Relaxed crystal structures

K2Ca(SeO3)2 (R-3m), relaxed in r2SCAN+rVV10:
{"group": "R-3m", "cell": {"a": 5.74, "c": 18.773}, "sites": [["K", "6c", 0, 0, 0.1964], ["Ca", "3a", 0, 0, 0], ["Se", "6c", 0, 0, 0.3778], ["O", "18h", 0.1553, 0.8447, 0.5851]]}

SrMo2O5(SeO3)2 (P-1), relaxed in r2SCAN+rVV10:
{"group": "P-1", "cell": {"a": 7.782, "b": 8.14, "c": 8.801, "alpha": 83.16, "beta": 65.33, "gamma": 66.4}, "sites": [["Sr", "2i", 0.0748, 0.2241, 0.4748], ["Mo", "2i", 0.2232, 0.9664, 0.0503], ["Mo", "2i", 0.2301, 0.3736, 0.8031], ["Se", "2i", 0.256, 0.5508, 0.1455], ["Se", "2i", 0.2687, 0.7699, 0.6843], ["O", "2i", 0.0984, 0.5217, 0.0647], ["O", "2i", 0.1063, 0.9027, 0.8713], ["O", "2i", 0.1199, 0.7809, 0.1948], ["O", "2i", 0.14, 0.6293, 0.7153], ["O", "2i", 0.1703, 0.4846, 0.3384], ["O", "2i", 0.1864, 0.8967, 0.5476], ["O", "2i", 0.2335, 0.1691, 0.9248], ["O", "2i", 0.2598, 0.0296, 0.2091], ["O", "2i", 0.2769, 0.2803, 0.6176], ["O", "2i", 0.4506, 0.802, 0.9293], ["O", "2i", 0.4537, 0.3881, 0.7779]]}

BaZn(SeO3)2 (P21/c), relaxed in r2SCAN+rVV10:
{"group": "P2_1/c", "cell": {"a": 5.517, "b": 16.267, "c": 8.486, "beta": 123.61}, "sites": [["Ba", "4e", 0.0127, 0.216, 0.1517], ["Zn", "4e", 0.2511, 0.0778, 0.9073], ["Se", "4e", 0.2872, 0.5642, 0.1646], ["Se", "4e", 0.4644, 0.6327, 0.8366], ["O", "4e", 0.0944, 0.6482, 0.6888], ["O", "4e", 0.1287, 0.6561, 0.0981], ["O", "4e", 0.1879, 0.5342, 0.3161], ["O", "4e", 0.3542, 0.0854, 0.1687], ["O", "4e", 0.4412, 0.2211, 0.5444], ["O", "4e", 0.4454, 0.1505, 0.8246]]}

Nd2Ti2O5Se2 (I4/mmm), relaxed in r2SCAN+rVV10:
{"group": "I4/mmm", "cell": {"a": 3.869, "c": 24.031}, "sites": [["Nd", "4e", 0, 0, 0.3417], ["Ti", "4e", 0, 0, 0.0745], ["O", "2a", 0, 0, 0], ["O", "8g", 0, 0.5, 0.0921], ["Se", "4e", 0, 0, 0.2029]]}

BaMg(SeO3)2 (P21/c), relaxed in r2SCAN+rVV10:
{"group": "P2_1/c", "cell": {"a": 5.517, "b": 16.316, "c": 8.537, "beta": 124.34}, "sites": [["Ba", "4e", 0.0337, 0.2202, 0.1628], ["Mg", "4e", 0.3026, 0.0792, 0.9403], ["Se", "4e", 0.2768, 0.5636, 0.1543], ["Se", "4e", 0.44, 0.6327, 0.8247], ["O", "4e", 0.0655, 0.6436, 0.676], ["O", "4e", 0.0952, 0.6522, 0.0885], ["O", "4e", 0.2448, 0.5332, 0.336], ["O", "4e", 0.3628, 0.0902, 0.1971], ["O", "4e", 0.4719, 0.2223, 0.5597], ["O", "4e", 0.4699, 0.1499, 0.8339]]}

K2SeO3 (P-3), relaxed in r2SCAN+rVV10:
{"group": "P-3", "cell": {"a": 6.094, "c": 6.854}, "sites": [["K", "1a", 0, 0, 0], ["K", "1b", 0, 0, 0.5], ["K", "2d", "1/3", "2/3", 0.639], ["Se", "2d", "1/3", "2/3", 0.1579], ["O", "6g", 0.1311, 0.386, 0.265]]}

K2Ca(SeO3)2 (R-3), relaxed in r2SCAN+rVV10:
{"group": "R-3", "cell": {"a": 5.738, "c": 18.771}, "sites": [["K", "6c", 0, 0, 0.1963], ["Ca", "3a", 0, 0, 0], ["Se", "6c", 0, 0, 0.3777], ["O", "18f", 0.1701, 0.8598, 0.5851]]}
